Relaxed point defects in TiSe3TeLi3Na (Pnma)

Each is one defect in a periodic cell, named by the atoms that it adds and removes. Nearby atoms may have rearranged, and its site needn't be the most stable one. Unless it was free, the lattice is the bulk crystal's, which may come from another functional.

Ti in place of one Se atom (Li24Na8Se23Te8Ti9, charge +5, atomic moments summing to 0.9 μB), loosely relaxed in r2SCAN+rVV10:
72
Lattice="0 8.693 -7.0482 0 8.693 7.0482 14.6208 0 0" pbc="T T T"
Li 4.784 8.343 -6.149
Li 11.943 8.684 -6.082
Se 13.363 6.648 -5.333
Te 13.44 10.87 -5.267
Se 9.621 8.922 -5.143
Se 2.491 9.029 -5.146
Li 8.631 6.522 -4.74
Ti 8.567 10.865 -4.343
Ti 4.021 10.869 -4.006
Na 14.553 4.584 -3.341
Na 14.275 8.686 -3.349
Na 14.291 13.063 -3.348
Ti 5.948 6.704 -2.83
Li 10.035 4.316 -2.693
Li 10.159 8.72 -2.59
Li 10.166 13.002 -2.583
Se 4.904 8.907 -2.362
Se 4.906 12.816 -2.345
Te 8.431 6.627 -1.997
Se 8.716 10.861 -1.943
Se 4.992 4.713 -1.826
Te 1.221 6.698 -1.551
Se 1.271 2.178 -1.453
Se 12.261 4.649 -1.532
Li 6.191 10.856 -1.504
Te 1.224 15.05 -1.54
Li 2.559 4.337 -1.251
Se 12.3 8.696 -1.187
Se 12.313 13.039 -1.192
Li 13.244 2.178 -1.097
Ti 13.31 6.607 -0.67
Ti 13.311 15.134 -0.672
Li 3.167 8.372 -0.627
Li 3.18 13.389 -0.608
Na 7.714 4.292 -0.277
Li 10.779 10.862 -0.124
Na 7.366 8.571 0.04
Na 7.365 13.134 0.026
Ti 1.277 2.182 0.917
Li 4.779 4.694 0.882
Li 11.948 4.366 0.976
Ti 0.983 10.875 1.225
Li 1.27 6.459 1.271
Li 12.08 13.228 1.349
Li 1.262 15.287 1.283
Te 6.13 2.176 1.417
Li 12.083 8.51 1.36
Te 6.005 10.856 1.647
Se 13.374 6.402 1.716
Se 2.181 8.923 1.71
Se 2.18 12.825 1.724
Se 9.639 8.911 1.783
Se 9.638 12.808 1.775
Se 2.493 4.022 1.913
Se 9.627 4.115 1.913
Se 6.02 6.648 1.886
Se 6.014 15.063 1.874
Li 8.635 6.507 2.326
Te 13.271 10.87 2.294
Ti 8.516 10.861 2.557
Li 4.574 8.689 2.668
Li 4.578 13.023 2.665
Na 14.561 8.467 3.711
Ti 5.955 6.321 4.231
Li 10.033 8.718 4.364
Li 5.943 10.859 4.619
Se 8.566 10.866 4.927
Te 8.439 6.401 5.067
Se 4.988 8.309 5.229
Se 12.266 8.4 5.509
Li 2.562 8.716 5.839
Na 7.701 8.746 6.765

Ti in place of one Se atom (Li24Na8Se23Te8Ti9, charge -1, atomic moments summing to 0.8 μB), relaxed in r2SCAN+rVV10:
72
Lattice="0 8.693 -7.0482 0 8.693 7.0482 14.6208 0 0" pbc="T T T"
Li 11.899 8.618 -6.042
Se 5.966 6.494 -5.158
Se 9.538 8.798 -5.233
Te 13.392 10.739 -5.066
Li 4.399 8.512 -4.948
Li 8.538 6.535 -4.652
Ti 8.525 10.894 -4.516
Ti 3.335 10.904 -3.599
Na 14.56 13.059 -3.487
Na 0.036 8.553 -3.416
Ti 5.884 6.663 -2.775
Li 9.984 8.8 -2.666
Li 9.978 12.95 -2.658
Li 6.236 10.873 -2.618
Li 9.938 4.363 -2.539
Se 4.705 8.756 -2.339
Se 4.933 13.081 -2.114
Se 8.631 10.881 -2.016
Se 4.919 4.638 -1.926
Te 8.385 6.632 -1.86
Te 8.511 15.193 -1.769
Te 1.208 6.354 -1.679
Se 1.475 10.826 -1.67
Te 1.202 15.204 -1.673
Se 12.292 4.357 -1.565
Se 12.304 8.406 -1.608
Se 12.3 13.182 -1.603
Se 1.368 2.086 -1.294
Li 13.416 10.796 -1.066
Li 2.629 8.594 -0.901
Li 2.697 12.999 -0.89
Ti 13.305 15.204 -0.851
Li 13.41 2.1 -0.842
Ti 13.316 6.39 -0.842
Li 2.715 4.184 -0.737
Na 7.406 8.882 -0.108
Na 7.363 12.891 -0.133
Na 7.253 4.437 -0.039
Ti 1.366 10.797 0.855
Li 11.913 4.265 1.021
Li 11.983 8.598 0.961
Li 11.971 13.002 0.973
Li 1.268 6.446 1.14
Li 1.173 15.002 1.076
Ti 1.326 2.04 1.155
Se 13.316 6.424 1.545
Se 13.313 15.18 1.537
Se 2.321 8.688 1.63
Se 2.326 12.89 1.645
Te 5.85 2.2 1.652
Te 13.406 10.804 1.709
Se 9.539 4.297 1.826
Te 6.053 10.874 1.773
Se 2.386 4.18 1.901
Se 9.636 8.921 1.938
Se 9.593 12.905 1.914
Se 6.125 6.659 2.002
Li 4.773 4.613 2.355
Li 8.667 6.587 2.477
Li 4.6 8.657 2.607
Li 4.611 13.097 2.558
Ti 8.545 10.906 2.66
Na 0.034 8.749 3.57
Na 0.086 12.771 3.645
Ti 6.029 6.484 4.38
Li 9.967 8.816 4.522
Li 5.927 10.933 4.606
Se 8.499 10.923 5.051
Se 5.013 8.499 5.176
Se 12.301 8.544 5.468
Li 2.676 8.706 5.962
Na 7.304 8.739 7.004

Ti in place of one Te atom (Li24Na8Se24Te7Ti9, charge +2, atomic moments summing to 3.1 μB), loosely relaxed in r2SCAN+rVV10:
72
Lattice="0 8.693 -7.0482 0 8.693 7.0482 14.6208 0 0" pbc="T T T"
Li 11.79 8.304 -6.41
Se 2.3 8.774 -5.523
Te 6.13 10.872 -5.103
Se 6.16 6.589 -4.963
Se 9.974 8.929 -4.842
Li 8.729 6.524 -4.461
Li 4.615 8.628 -4.402
Ti 8.647 10.868 -4.255
Na 0.169 8.849 -3.594
Na 0.183 12.872 -3.582
Ti 11.164 10.865 -3.225
Li 9.973 4.239 -2.656
Ti 6.079 6.5 -2.581
Li 6.093 10.868 -2.267
Li 9.853 8.548 -2.24
Li 9.861 13.186 -2.237
Se 4.985 4.491 -1.928
Te 1.251 6.613 -1.879
Se 12.376 8.824 -1.855
Se 12.384 12.901 -1.852
Se 12.334 4.627 -1.811
Se 5.069 8.52 -1.832
Se 8.803 10.868 -1.818
Se 5.068 13.213 -1.829
Se 1.165 2.166 -1.65
Te 8.552 6.362 -1.628
Te 8.55 15.368 -1.626
Se 1.362 10.86 -1.458
Li 2.612 4.32 -1.135
Ti 13.349 6.683 -1.112
Ti 13.353 15.045 -1.11
Li 2.757 8.754 -0.907
Li 13.53 10.859 -0.889
Li 2.756 12.968 -0.905
Na 7.209 0.109 0.029
Na 7.212 4.238 0.026
Na 7.256 8.521 0.147
Na 7.256 13.211 0.147
Li 11.805 4.723 0.644
Ti 1.528 2.17 0.693
Li 11.944 8.75 0.845
Li 11.951 12.974 0.849
Li 1.298 6.558 0.914
Ti 1.367 10.861 0.943
Li 1.3 15.169 0.918
Se 13.338 6.616 1.283
Se 13.339 15.117 1.285
Se 2.299 4.261 1.519
Se 2.379 8.824 1.637
Se 2.376 12.899 1.638
Te 6.08 10.866 1.691
Se 9.643 8.841 1.849
Te 13.465 10.857 1.827
Se 9.646 12.892 1.848
Se 6.161 6.449 2.088
Se 9.981 4.112 2.21
Li 4.719 13.149 2.548
Li 4.61 4.416 2.649
Li 8.731 6.513 2.588
Li 4.721 8.583 2.55
Ti 8.585 10.868 2.561
Na 0.024 13.207 3.349
Na 0.03 8.517 3.351
Li 9.969 8.799 4.392
Ti 6.082 6.538 4.469
Li 5.977 10.867 4.476
Se 8.55 10.868 4.956
Se 4.988 8.548 5.122
Li 13.222 10.861 5.09
Te 1.257 6.423 5.174
Se 12.332 8.402 5.233
Li 2.618 8.712 5.92

Ti in place of one Te atom (Li24Na8Se24Te7Ti9, charge +4, atomic moments summing to 1.5 μB), loosely relaxed in r2SCAN+rVV10:
72
Lattice="0 8.693 -7.0482 0 8.693 7.0482 14.6208 0 0" pbc="T T T"
Li 11.759 8.321 -6.457
Se 2.276 8.806 -5.565
Se 6.128 6.634 -4.964
Te 6.161 10.865 -4.972
Se 10.094 9.046 -4.699
Li 8.671 6.465 -4.451
Li 4.519 8.595 -4.362
Ti 8.617 10.871 -4.17
Na 0.32 8.955 -3.508
Na 0.339 12.776 -3.501
Ti 11.137 10.868 -3.03
Li 9.941 4.216 -2.717
Ti 6.041 6.485 -2.587
Li 9.9 8.43 -2.105
Li 5.879 10.868 -2.064
Li 9.909 13.307 -2.094
Se 4.949 4.473 -1.974
Se 12.309 4.671 -1.854
Se 12.398 8.918 -1.858
Se 12.408 12.812 -1.856
Te 1.218 6.618 -1.846
Se 5.021 8.48 -1.807
Se 5.019 13.255 -1.809
Se 1.101 2.17 -1.685
Se 8.958 10.869 -1.735
Te 8.514 6.308 -1.63
Se 1.414 10.863 -1.385
Li 2.592 4.278 -1.177
Ti 13.341 6.678 -1.12
Ti 13.344 15.054 -1.117
Li 2.752 8.735 -0.812
Li 13.61 10.861 -0.809
Li 2.752 12.993 -0.809
Na 7.078 0.126 0
Na 7.075 4.221 0
Na 7.184 8.403 0.193
Na 7.18 13.33 0.193
Li 11.772 4.712 0.598
Ti 1.429 2.174 0.661
Li 11.931 8.802 0.907
Li 11.938 12.93 0.913
Li 1.289 6.552 0.951
Ti 1.39 10.863 1.021
Li 1.292 15.181 0.959
Se 13.289 6.623 1.243
Se 13.289 15.116 1.247
Se 2.277 4.237 1.475
Te 6.059 10.87 1.575
Se 2.36 8.808 1.703
Se 2.357 12.919 1.705
Se 9.608 8.838 1.786
Se 9.61 12.898 1.781
Te 13.464 10.862 1.875
Se 6.132 6.405 2.086
Se 10.098 4.003 2.355
Li 4.721 8.583 2.512
Ti 8.545 10.869 2.489
Li 4.719 13.152 2.513
Li 8.674 6.574 2.601
Li 4.518 4.448 2.684
Na 0.019 8.497 3.373
Na 0.015 13.23 3.366
Li 9.937 8.828 4.334
Li 5.931 10.868 4.378
Ti 6.043 6.556 4.461
Se 8.494 10.871 4.879
Li 13.175 10.863 4.996
Se 4.951 8.57 5.074
Te 1.224 6.424 5.209
Se 12.306 8.361 5.191
Te 8.516 6.733 5.42
Li 2.598 8.762 5.881

Ti in place of one Te atom (Li24Na8Se24Te7Ti9, charge +3, atomic moments summing to 2.3 μB), loosely relaxed in r2SCAN+rVV10:
72
Lattice="0 8.693 -7.0482 0 8.693 7.0482 14.6208 0 0" pbc="T T T"
Li 11.777 8.315 -6.434
Se 2.297 8.795 -5.538
Te 6.14 10.87 -5.062
Se 6.151 6.61 -4.983
Se 10.003 8.981 -4.8
Li 8.704 6.502 -4.475
Li 4.583 8.613 -4.393
Ti 8.617 10.871 -4.247
Na 0.274 8.896 -3.524
Na 0.288 12.824 -3.518
Ti 11.191 10.865 -3.157
Li 9.958 4.23 -2.697
Ti 6.069 6.491 -2.602
Li 9.864 8.528 -2.18
Li 6.025 10.868 -2.185
Li 9.879 13.209 -2.18
Se 4.972 4.48 -1.97
Te 1.256 6.603 -1.856
Se 12.33 4.652 -1.836
Se 5.056 8.502 -1.837
Se 12.403 8.853 -1.839
Se 8.823 10.871 -1.834
Se 12.415 12.869 -1.837
Se 5.056 13.233 -1.833
Se 1.125 2.166 -1.656
Te 8.541 6.339 -1.652
Se 1.405 10.859 -1.426
Li 2.617 4.284 -1.15
Ti 13.363 6.673 -1.107
Ti 13.366 15.052 -1.105
Li 2.773 8.744 -0.864
Li 2.773 12.978 -0.861
Li 13.59 10.856 -0.847
Na 7.156 0.113 -0.002
Na 7.147 4.232 -0.004
Na 7.23 8.466 0.15
Na 7.238 13.264 0.149
Li 11.8 4.705 0.623
Ti 1.471 2.171 0.688
Li 1.312 6.553 0.936
Li 11.946 8.772 0.874
Li 11.953 12.951 0.877
Li 1.315 15.176 0.943
Ti 1.392 10.86 0.978
Se 13.329 6.61 1.268
Se 13.328 15.123 1.27
Se 2.298 4.243 1.501
Te 6.076 10.868 1.617
Se 2.383 8.814 1.665
Se 2.381 12.907 1.666
Se 9.632 8.837 1.805
Se 9.637 12.896 1.804
Te 13.474 10.859 1.853
Se 6.152 6.428 2.07
Se 10.011 4.061 2.25
Li 4.737 8.583 2.515
Ti 8.573 10.868 2.511
Li 4.736 13.151 2.511
Li 8.706 6.535 2.574
Li 4.579 4.43 2.659
Na 0.059 8.527 3.374
Na 0.057 13.202 3.37
Li 9.955 8.809 4.35
Li 5.959 10.867 4.405
Ti 6.072 6.548 4.451
Se 8.527 10.868 4.904
Li 13.191 10.861 5.035
Se 4.977 8.56 5.082
Te 1.261 6.435 5.197
Se 12.328 8.374 5.208
Te 8.542 6.697 5.4
Li 2.625 8.75 5.908

Ti in place of one Te atom (Li24Na8Se24Te7Ti9, charge +1, atomic moments summing to 2.1 μB), loosely relaxed in r2SCAN+rVV10:
72
Lattice="0 8.693 -7.0482 0 8.693 7.0482 14.6208 0 0" pbc="T T T"
Li 12.109 8.59 -6.246
Se 2.275 8.786 -5.512
Te 6.183 10.867 -5.124
Se 6.147 6.594 -4.995
Se 9.984 8.919 -4.933
Li 8.735 6.544 -4.502
Li 4.606 8.66 -4.439
Ti 8.724 10.873 -4.288
Na 0.064 8.88 -3.622
Na 0.105 12.835 -3.601
Ti 11.321 10.864 -3.314
Li 9.98 4.231 -2.62
Ti 6.069 6.516 -2.611
Li 9.864 8.563 -2.34
Li 6.156 10.868 -2.318
Li 9.88 13.174 -2.341
Se 4.968 4.512 -1.941
Te 1.191 6.626 -1.874
Se 5.062 8.543 -1.859
Se 8.853 10.872 -1.866
Se 5.063 13.193 -1.855
Se 12.334 8.777 -1.828
Se 12.349 12.945 -1.827
Li 13.241 2.166 -1.71
Se 12.319 4.56 -1.722
Te 8.537 6.387 -1.67
Se 1.17 2.166 -1.637
Se 1.365 10.86 -1.465
Li 2.581 4.338 -1.111
Ti 13.301 6.655 -1.063
Ti 13.309 15.067 -1.063
Li 2.73 8.739 -0.923
Li 13.516 10.856 -0.935
Li 2.731 12.984 -0.917
Na 7.266 0.108 0.005
Na 7.232 4.25 0.016
Na 7.268 8.533 0.115
Na 7.271 13.199 0.117
Ti 1.449 2.172 0.723
Li 12.134 4.429 0.812
Li 1.267 6.552 0.924
Li 11.932 8.732 0.85
Ti 1.354 10.86 0.93
Li 11.939 12.989 0.851
Li 1.269 15.177 0.933
Se 13.331 6.61 1.333
Se 13.331 15.119 1.334
Se 2.281 4.254 1.526
Se 2.362 8.818 1.632
Se 2.356 12.905 1.635
Te 6.062 10.866 1.681
Te 13.447 10.856 1.792
Se 9.632 8.847 1.868
Se 9.637 12.887 1.87
Se 9.996 4.124 2.116
Se 6.147 6.448 2.058
Li 8.737 6.493 2.546
Li 4.699 8.577 2.538
Li 4.698 13.158 2.53
Li 4.605 4.385 2.615
Ti 8.566 10.868 2.574
Na 0.004 8.54 3.389
Na 14.615 13.168 3.391
Ti 6.072 6.526 4.444
Li 9.979 8.809 4.426
Li 5.944 10.868 4.477
Se 8.517 10.869 4.969
Se 4.975 8.531 5.116
Te 1.199 6.41 5.186
Se 12.319 8.464 5.32
Te 8.545 6.65 5.378
Li 2.587 8.697 5.949

Ti in place of one Te atom (Li24Na8Se24Te7Ti9, charge +5, atomic moments summing to 0.9 μB), loosely relaxed in r2SCAN+rVV10:
72
Lattice="0 8.693 -7.0482 0 8.693 7.0482 14.6208 0 0" pbc="T T T"
Li 11.465 8.129 -6.545
Se 2.184 8.936 -5.636
Se 6.13 6.636 -4.949
Te 6.127 10.866 -4.921
Se 10.072 9.051 -4.647
Li 8.672 6.459 -4.432
Li 4.532 8.587 -4.345
Ti 8.585 10.871 -4.108
Na 0.394 8.968 -3.382
Na 0.41 12.755 -3.374
Ti 11.124 10.869 -3.007
Li 9.96 4.219 -2.759
Ti 6.06 6.466 -2.572
Se 4.992 4.437 -1.968
Li 9.914 8.422 -2.041
Li 5.837 10.868 -1.965
Li 9.922 13.315 -2.028
Se 12.335 4.648 -1.852
Se 12.431 8.913 -1.855
Se 12.438 12.817 -1.852
Te 1.247 6.592 -1.836
Se 5.017 8.451 -1.797
Se 5.014 13.285 -1.799
Se 8.975 10.868 -1.678
Te 8.537 6.28 -1.61
Se 1.465 10.861 -1.344
Li 2.651 4.308 -1.229
Ti 13.359 6.664 -1.126
Ti 13.361 15.068 -1.124
Li 2.781 8.717 -0.762
Li 13.637 10.862 -0.796
Li 2.781 13.01 -0.758
Na 7.091 0.16 0.034
Na 7.091 4.189 0.032
Na 7.183 8.38 0.194
Na 7.177 13.358 0.194
Ti 1.235 2.172 0.507
Li 11.473 4.91 0.51
Li 1.278 6.563 0.941
Li 11.951 8.802 0.9
Li 11.958 12.932 0.905
Li 1.28 15.17 0.948
Ti 1.423 10.863 1.063
Se 13.269 6.59 1.233
Se 13.268 15.154 1.236
Se 2.182 4.105 1.406
Te 6.077 10.869 1.543
Se 2.367 8.793 1.745
Se 2.364 12.934 1.747
Se 9.627 12.912 1.748
Se 9.624 8.823 1.754
Te 13.489 10.863 1.89
Se 6.135 6.404 2.101
Se 10.074 4 2.408
Li 4.752 8.597 2.515
Ti 8.574 10.869 2.45
Li 4.749 13.137 2.517
Li 8.675 6.58 2.623
Li 4.532 4.457 2.701
Na 14.586 8.401 3.296
Na 14.578 13.326 3.288
Li 9.955 8.826 4.294
Li 5.986 10.868 4.345
Ti 6.062 6.576 4.477
Se 8.534 10.871 4.837
Li 13.103 10.864 4.806
Se 4.994 8.605 5.08
Te 1.249 6.442 5.222
Se 12.333 8.385 5.191
Se 1.242 10.862 5.246
Te 8.538 6.762 5.444
Li 2.655 8.728 5.827

Ti in place of one Na atom (Li24Na7Se24Te8Ti9, charge +3), relaxed in r2SCAN+rVV10:
72
Lattice="0 8.693 -7.0482 0 8.693 7.0482 14.6208 0 0" pbc="T T T"
Li 11.748 8.658 -6.136
Se 13.516 6.742 -5.338
Se 9.528 8.85 -5.165
Se 6.002 6.507 -5.009
Se 2.081 8.866 -4.991
Te 13.375 10.752 -5.02
Li 8.569 6.493 -4.604
Li 4.763 8.635 -4.395
Ti 8.535 10.889 -4.427
Ti 14.474 8.46 -3.801
Na 0.025 13.121 -3.367
Li 9.93 4.252 -2.653
Li 9.837 8.748 -2.652
Ti 6.061 6.491 -2.624
Li 9.963 13.005 -2.568
Li 6.007 10.895 -2.44
Te 1.215 6.668 -2.106
Se 12.518 8.527 -2.146
Se 8.589 10.878 -2.044
Se 4.995 4.486 -1.9
Se 5.05 8.516 -1.884
Se 5 13.22 -1.879
Se 12.389 4.412 -1.772
Te 8.581 6.489 -1.775
Te 1.305 15.293 -1.653
Se 1.168 10.768 -1.644
Se 12.353 13.384 -1.497
Se 1.253 2.149 -1.284
Ti 13.363 6.462 -1.132
Li 13.273 10.961 -1.148
Li 13.295 2.128 -0.984
Li 2.786 8.843 -0.993
Li 2.697 12.874 -1.032
Li 2.812 4.185 -0.83
Ti 13.457 15.344 -0.808
Na 7.309 4.345 0.002
Na 7.308 8.638 0.022
Na 7.294 13.052 -0.012
Li 11.775 4.551 0.765
Li 11.85 8.658 0.825
Ti 1.203 10.78 0.774
Li 1.31 6.596 0.919
Ti 1.235 2.247 1.07
Li 11.895 13.088 1.058
Li 1.494 15.088 1.139
Se 13.347 6.563 1.218
Se 2.289 8.814 1.544
Se 2.312 12.731 1.548
Se 2.219 4.294 1.697
Te 6.073 10.846 1.731
Te 13.33 10.809 1.661
Te 6.02 2.2 1.772
Se 9.631 4.187 1.903
Se 9.621 8.823 1.855
Se 9.585 12.887 1.854
Se 6.044 6.526 2.05
Li 8.599 6.52 2.488
Li 4.666 4.451 2.626
Li 4.647 8.631 2.585
Ti 8.568 10.849 2.58
Li 4.662 13.059 2.576
Na 0.013 8.683 3.473
Na 0.176 12.748 3.539
Ti 6.047 6.54 4.435
Li 9.95 8.748 4.416
Li 6.024 10.861 4.532
Se 8.58 10.855 4.967
Se 4.999 8.569 5.158
Te 8.55 6.536 5.291
Se 12.34 8.57 5.456
Li 2.779 8.783 6.18
Na 7.301 8.737 7.003

Ti in place of one Na atom (Li24Na7Se24Te8Ti9, charge +2, atomic moments summing to 0.9 μB), loosely relaxed in r2SCAN+rVV10:
72
Lattice="0 8.693 -7.0482 0 8.693 7.0482 14.6208 0 0" pbc="T T T"
Li 11.834 8.683 -6.046
Se 13.536 6.798 -5.304
Se 9.535 8.865 -5.192
Se 6.004 6.509 -5.025
Se 2.17 8.855 -5.032
Te 13.359 10.823 -5.029
Li 8.584 6.495 -4.629
Li 4.733 8.644 -4.401
Ti 8.557 10.903 -4.437
Ti 14.6 8.675 -3.558
Li 9.884 8.749 -2.672
Li 9.957 4.247 -2.646
Ti 6.058 6.49 -2.64
Li 9.988 13.026 -2.561
Li 6.03 10.897 -2.445
Te 1.254 6.56 -2.062
Se 8.61 10.884 -2.052
Se 12.444 8.521 -2.036
Se 4.984 4.483 -1.923
Se 5.077 8.525 -1.882
Se 4.996 13.213 -1.874
Se 12.391 4.39 -1.801
Te 8.579 6.49 -1.805
Se 1.06 10.612 -1.772
Te 1.29 15.289 -1.655
Se 12.32 13.416 -1.415
Se 1.289 2.148 -1.234
Ti 13.375 6.455 -1.163
Li 13.16 10.971 -1.188
Li 2.616 12.844 -1.209
Li 2.76 8.727 -1.067
Li 13.348 2.154 -0.914
Li 2.816 4.187 -0.759
Ti 13.449 15.379 -0.723
Na 7.259 0.046 -0.035
Na 7.311 4.352 -0.013
Na 7.348 8.645 0.009
Na 7.31 13.046 -0.014
Li 11.816 4.486 0.742
Li 11.868 8.61 0.73
Ti 1.161 10.703 0.691
Li 1.283 6.526 0.873
Ti 1.244 2.229 1.137
Se 13.343 6.529 1.209
Li 12.002 13.223 1.196
Li 1.443 15.099 1.18
Se 2.292 12.662 1.4
Se 2.27 8.767 1.487
Te 13.321 10.786 1.642
Te 6.086 10.841 1.727
Te 6.038 2.211 1.776
Se 2.232 4.293 1.773
Se 9.617 12.873 1.849
Se 9.635 4.215 1.896
Se 9.654 8.828 1.865
Se 6.043 6.533 2.049
Li 8.601 6.537 2.495
Li 4.627 13.058 2.533
Li 4.662 4.45 2.623
Li 4.617 8.63 2.569
Ti 8.584 10.848 2.583
Na 14.431 4.636 3.521
Na 14.617 8.661 3.481
Na 0.222 12.692 3.548
Ti 6.03 6.543 4.436
Li 9.994 8.761 4.446
Li 6.016 10.855 4.525
Se 8.573 10.857 4.97
Se 4.961 8.564 5.152
Te 8.531 6.552 5.291
Se 12.351 8.616 5.507
Li 2.757 8.758 6.306

Ti in place of one Li atom (Li23Na8Se24Te8Ti9, charge +3), relaxed in r2SCAN+rVV10:
72
Lattice="0 8.693 -7.0482 0 8.693 7.0482 14.6208 0 0" pbc="T T T"
Na 7.366 8.691 -6.965
Li 11.973 8.612 -6.073
Se 2.305 8.855 -5.39
Te 13.351 10.863 -5.255
Se 9.62 8.891 -5.171
Se 6.111 6.505 -4.996
Li 8.689 6.548 -4.538
Ti 8.568 10.895 -4.453
Li 4.628 8.617 -4.43
Na 14.57 8.63 -3.57
Na 14.607 4.346 -3.481
Li 10.017 4.257 -2.552
Ti 6.118 6.534 -2.595
Li 10.032 8.796 -2.623
Li 10.072 12.942 -2.641
Li 6.036 10.813 -2.538
Se 8.575 10.924 -2.06
Se 5.032 13.168 -1.88
Se 5.007 4.566 -1.833
Se 5.094 8.549 -1.819
Te 1.223 15.185 -1.75
Te 1.25 6.523 -1.743
Te 8.613 6.509 -1.743
Se 12.321 4.511 -1.63
Se 12.326 8.544 -1.648
Se 12.312 13.162 -1.586
Se 1.213 2.174 -1.464
Se 1.33 10.845 -1.421
Li 2.718 8.701 -1.06
Li 13.346 10.836 -1.075
Li 13.27 2.171 -1.009
Li 2.637 4.262 -0.905
Ti 13.356 6.531 -0.908
Li 2.635 12.997 -0.928
Ti 13.342 15.182 -0.864
Na 7.543 8.873 -0.22
Na 7.425 4.236 -0.115
Na 7.417 13.021 -0.053
Ti 1.222 2.164 0.931
Li 11.964 4.423 0.93
Li 11.986 8.641 0.882
Ti 1.316 10.894 0.929
Li 1.236 6.378 1.018
Li 11.959 13.081 0.962
Li 1.276 15.259 1.067
Se 13.353 6.552 1.487
Se 13.35 15.177 1.519
Se 2.289 12.908 1.643
Te 6.057 2.19 1.723
Se 2.255 4.181 1.668
Se 2.424 8.73 1.696
Te 13.471 10.844 1.754
Te 5.968 10.869 1.754
Se 9.598 4.222 1.862
Se 9.636 8.876 1.872
Se 9.581 12.815 1.907
Se 5.883 6.641 2.003
Li 8.708 6.545 2.355
Ti 4.68 8.698 2.472
Li 4.513 4.281 2.592
Ti 8.584 10.828 2.66
Li 4.522 13.283 2.689
Na 14.53 4.405 3.484
Na 14.512 8.649 3.597
Ti 6.03 6.455 4.47
Li 10.05 8.756 4.454
Li 5.986 11.011 4.664
Se 4.82 8.59 4.888
Se 8.539 10.804 5.022
Te 8.486 6.544 5.203
Se 12.289 8.503 5.466
Li 2.459 8.755 6.168

Ti in place of one Li atom (Li23Na8Se24Te8Ti9, charge +2, atomic moments summing to 0.9 μB), loosely relaxed in r2SCAN+rVV10:
72
Lattice="0 8.693 -7.0482 0 8.693 7.0482 14.6208 0 0" pbc="T T T"
Na 7.314 8.659 -6.993
Li 11.961 8.609 -6.08
Se 2.296 8.852 -5.39
Te 13.364 10.862 -5.258
Se 9.61 8.884 -5.18
Se 6.088 6.506 -5.002
Li 8.666 6.543 -4.56
Ti 8.568 10.893 -4.462
Li 4.637 8.626 -4.449
Na 14.577 8.627 -3.558
Na 14.619 4.337 -3.482
Li 10.007 4.277 -2.574
Ti 6.102 6.54 -2.608
Li 10.02 8.797 -2.627
Li 10.021 12.987 -2.626
Li 6.011 10.873 -2.542
Se 8.565 10.914 -2.071
Se 5.083 8.563 -1.871
Se 4.995 13.201 -1.919
Se 5.001 4.565 -1.848
Te 8.597 6.521 -1.769
Te 1.247 6.514 -1.739
Te 1.22 15.182 -1.732
Se 12.324 4.513 -1.633
Se 12.328 8.539 -1.642
Se 12.311 13.159 -1.596
Se 1.211 2.17 -1.456
Se 1.336 10.82 -1.405
Li 13.358 10.839 -1.062
Li 13.268 2.165 -1.012
Li 2.741 8.683 -0.996
Li 2.648 4.255 -0.904
Ti 13.356 6.527 -0.908
Li 2.662 12.981 -0.928
Ti 13.338 15.177 -0.868
Na 7.49 8.844 -0.184
Na 7.389 4.285 -0.09
Na 7.357 13.058 -0.081
Ti 1.223 2.159 0.934
Li 11.956 4.417 0.93
Li 11.979 8.636 0.897
Ti 1.319 10.874 0.942
Li 1.259 6.394 1.029
Li 11.954 13.068 0.958
Li 1.282 15.241 1.071
Se 13.36 6.54 1.482
Se 13.348 15.174 1.515
Te 6.065 2.188 1.712
Se 2.268 4.166 1.666
Se 2.388 8.723 1.704
Se 2.297 12.887 1.653
Te 13.477 10.836 1.759
Te 6.015 10.877 1.76
Se 9.599 4.219 1.858
Se 5.951 6.62 1.944
Se 9.637 8.872 1.879
Se 9.576 12.83 1.884
Li 8.655 6.538 2.394
Li 4.564 4.333 2.57
Ti 4.692 8.647 2.57
Ti 8.607 10.837 2.654
Li 4.563 13.228 2.668
Na 14.56 4.399 3.501
Na 14.547 8.649 3.595
Ti 6.003 6.512 4.41
Li 10.021 8.734 4.47
Li 5.991 10.995 4.653
Se 4.882 8.634 5.024
Se 8.56 10.833 5.011
Te 8.479 6.552 5.203
Se 12.299 8.499 5.456
Li 2.522 8.76 6.155
